Computed properties of Sr2SbI (R-3m)

Sr2SbI was built from Sr2AsCl (R-3m; itself a constructed crystal) by replacing Cl by I, then replacing As by Sb.

How was it computed?
Structure relaxed by HSE06 in our DFT code. Relaxed separately: r2SCAN (our DFT code) and the machine-learned potential PET-OMat-S.

Computing times, on virtual CPUs of a shared Intel Xeon server
Method | k-points | One run
HSE06 (our DFT code) | 5×5×5 | 87 s on 2 CPUs
r2SCAN (our DFT code) | 8×8×8 | 75 s on 1 CPU
TASK (VASP) | 8×8×8 | not given
mBJ (VASP) | 8×8×8 | not given
RS-DDH (VASP) | 4×4×4 | not given
PET-OMat-S | n/a | under 1 s on 1 CPU
One run is the wall time to compute the 4-atom cell from scratch, at fixed geometry with those k-points, plus any analysis of its bands, orbitals and charges, which differs between methods. One run of RS-DDH (VASP) leaves out the run for its permittivity. Semilocal runs correct the energies, forces and stresses of HSE06 (our DFT code) for a coarse k-mesh, and a single run's time leaves them out.

Spin-orbit coupling is left out of the properties listed below, though the crystal holds I and Sb. The formation energy's elemental references include the I2 molecule.

What does the calculation predict?
Band gap (eV): HSE06 gives 1.85, r2SCAN gives 1.53
Formation energy (eV/atom): HSE06 gives −1.533, r2SCAN gives −1.646, PET-OMat-S gives −1.381
Volume per atom (Å³): HSE06 gives 40.39, r2SCAN gives 40.28, PET-OMat-S gives 40.97
Bulk modulus (GPa): HSE06 gives 23, r2SCAN gives 24, PET-OMat-S gives 21
Harmonic-mean electron mass (m_e): HSE06 gives 0.391, r2SCAN gives 0.398

In HSE06 the gap is indirect. TASK in the program VASP disagrees on the band gap, giving 2.36 eV. PBEsol in our DFT code disagrees on the band gap, giving 1.04 eV.

What is known of its stability?
At 0 K, PBEsol in our DFT code finds no imaginary vibration at the zone centre.

Where are the atoms?
data_Sr2SbI
_symmetry_space_group_name_H-M 'R-3m'
_symmetry_Int_Tables_number 166
_cell_length_a 4.861
_cell_length_b 4.861
_cell_length_c 23.684
_cell_angle_alpha 90
_cell_angle_beta 90
_cell_angle_gamma 120
loop_
_atom_site_label
_atom_site_fract_x
_atom_site_fract_y
_atom_site_fract_z
I1 0 0 0.5
Sb1 0 0 0
Sr1 0 0 0.2636